Relaxed point defects in Y2MgGe2 (P4/mbm)

Each is one defect in a periodic cell, named by the atoms that it adds and removes. Nearby atoms may have rearranged, and its site needn't be the most stable one. Unless it was free, the lattice is the bulk crystal's, which may come from another functional.

One Y vacancy (Ge24Mg12Y23), relaxed in r2SCAN:
59
Lattice="7.2636 7.2636 0 -7.2636 7.2636 0 0 0 12.7258" pbc="T T T"
Y -1.22 2.412 0
Y -2.355 5.958 0
Y 4.912 5.999 0
Y -4.938 8.541 0
Y 2.367 8.544 0
Y -1.3 9.595 0
Y 1.291 12.186 0
Mg 3.564 3.669 2.028
Mg 0.038 7.196 2.028
Mg -0.01 0.015 2.13
Ge 0.873 2.732 2.128
Mg -3.617 3.622 2.13
Ge -0.9 4.505 2.128
Ge -4.52 6.376 2.122
Ge 2.748 6.38 2.068
Ge -2.739 8.157 2.104
Ge 4.535 8.167 2.137
Ge 0.889 10.004 2.113
Ge -0.891 11.784 2.113
Y -1.287 2.344 4.249
Y 1.291 4.922 4.219
Y -2.321 5.976 4.228
Y 4.903 5.961 4.224
Y 2.329 8.535 4.224
Y -4.919 8.575 4.228
Y -1.292 9.603 4.225
Y 1.292 12.187 4.245
Ge 0.897 2.748 6.363
Mg 3.635 3.634 6.363
Ge -0.884 4.529 6.363
Ge -4.518 6.377 6.363
Ge 2.74 6.371 6.363
Mg 0.002 7.266 6.363
Ge 4.516 8.148 6.363
Ge -2.74 8.155 6.363
Ge 0.887 9.999 6.363
Mg 3.627 10.892 6.363
Ge -0.896 11.782 6.363
Mg -0.003 14.522 6.363
Y -1.287 2.344 8.477
Y 1.291 4.922 8.507
Y -2.321 5.976 8.497
Y 4.903 5.961 8.501
Y 2.329 8.535 8.501
Y -4.919 8.575 8.497
Y -1.292 9.603 8.5
Y 1.292 12.187 8.481
Mg -0.01 0.015 10.596
Ge 0.873 2.732 10.598
Mg -3.617 3.622 10.596
Ge -0.9 4.505 10.598
Ge -4.52 6.376 10.604
Ge -2.739 8.157 10.622
Ge 4.535 8.167 10.589
Ge 0.889 10.004 10.612
Ge -0.891 11.784 10.612
Mg 3.564 3.669 10.698
Ge 2.748 6.38 10.657
Mg 0.038 7.196 10.698

One Mg vacancy (Ge24Mg11Y24), relaxed in r2SCAN:
59
Lattice="7.2636 7.2636 0 -7.2636 7.2636 0 0 0 12.7258" pbc="T T T"
Y -1.273 2.311 0.047
Y 1.298 4.929 0.004
Y -2.335 5.965 0.004
Y 4.952 5.99 0.047
Y -4.952 8.537 0.047
Y 2.335 8.562 0.004
Y -1.298 9.599 0.004
Y 1.273 12.216 0.047
Ge 0.904 2.779 2.121
Mg -3.632 3.632 2.121
Mg 3.632 3.632 2.121
Ge -0.885 4.528 2.121
Ge -4.484 6.359 2.121
Ge 2.736 6.378 2.121
Mg 0 7.264 2.121
Ge -2.736 8.149 2.121
Ge 4.484 8.168 2.121
Ge 0.885 10 2.121
Ge -0.904 11.748 2.121
Y -1.273 2.311 4.195
Y 1.298 4.929 4.237
Y -2.335 5.965 4.237
Y 4.952 5.99 4.195
Y -4.952 8.537 4.195
Y 2.335 8.562 4.237
Y -1.298 9.599 4.237
Y 1.273 12.216 4.195
Mg -3.632 3.632 6.341
Mg 3.632 3.632 6.341
Mg 0 0 6.39
Ge 0.89 2.73 6.352
Ge -0.885 4.514 6.355
Ge -4.534 6.373 6.352
Ge 2.749 6.378 6.355
Mg 0 7.264 6.359
Ge -2.749 8.149 6.355
Ge 4.534 8.154 6.352
Ge 0.885 10.013 6.355
Ge -0.89 11.797 6.352
Y -1.293 2.347 8.484
Y 1.298 4.924 8.484
Y -2.339 5.965 8.484
Y 4.916 5.971 8.484
Y -4.916 8.556 8.484
Y 2.339 8.562 8.484
Y -1.298 9.603 8.484
Y 1.293 12.18 8.484
Mg 0 0 10.578
Ge 0.89 2.73 10.616
Mg -3.632 3.632 10.627
Mg 3.632 3.632 10.627
Ge -0.885 4.514 10.613
Ge -4.534 6.373 10.616
Ge 2.749 6.378 10.613
Mg 0 7.264 10.608
Ge -2.749 8.149 10.613
Ge 4.534 8.154 10.616
Ge 0.885 10.013 10.613
Ge -0.89 11.797 10.616

One Ge vacancy (Ge23Mg12Y24), relaxed in r2SCAN:
59
Lattice="7.2636 7.2636 0 -7.2636 7.2636 0 0 0 12.7258" pbc="T T T"
Y -1.302 2.33 0.017
Y 1.292 12.187 0
Ge 0.9 2.763 2.121
Ge -0.869 4.532 2.121
Ge -4.521 6.375 2.121
Mg -0.055 7.274 2.121
Mg 7.246 7.279 2.121
Ge 4.431 8.062 2.121
Ge -2.734 8.161 2.121
Ge 0.904 10.005 2.121
Mg -3.621 10.841 2.121
Mg 3.647 10.878 2.121
Ge -0.891 11.799 2.121
Y -1.302 2.33 4.225
Y -2.35 5.969 4.248
Y 4.949 5.989 4.246
Y -4.927 8.546 4.248
Y 2.357 8.581 4.246
Y -1.286 9.609 4.249
Y 1.292 12.187 4.242
Y 1.259 4.891 4.261
Ge 2.74 6.372 6.311
Mg 0.001 0.005 6.37
Ge 0.893 2.747 6.362
Mg -3.627 3.633 6.37
Mg 3.629 3.635 6.374
Ge -0.885 4.525 6.362
Ge -4.524 6.372 6.364
Mg 0.004 7.261 6.374
Ge -2.742 8.153 6.363
Ge 4.527 8.159 6.363
Ge 0.895 10.003 6.361
Ge -0.892 11.791 6.361
Y -1.289 2.343 8.484
Y 1.301 4.932 8.484
Y -2.339 5.971 8.484
Y 4.923 5.977 8.484
Y -4.924 8.557 8.484
Y 2.345 8.555 8.484
Y -1.292 9.604 8.484
Y 1.29 12.185 8.484
Mg 0.001 0.005 10.598
Ge 0.893 2.747 10.606
Mg -3.627 3.633 10.598
Mg 3.629 3.635 10.594
Ge -0.885 4.525 10.606
Ge -4.524 6.372 10.604
Mg 0.004 7.261 10.594
Ge -2.742 8.153 10.605
Ge 4.527 8.159 10.605
Ge 0.895 10.003 10.607
Ge -0.892 11.791 10.607
Ge 2.74 6.372 10.657
Y 1.259 4.891 12.707
Y -2.35 5.969 12.719
Y 4.949 5.989 12.721
Y -4.927 8.546 12.719
Y 2.357 8.581 12.721
Y -1.286 9.609 12.719
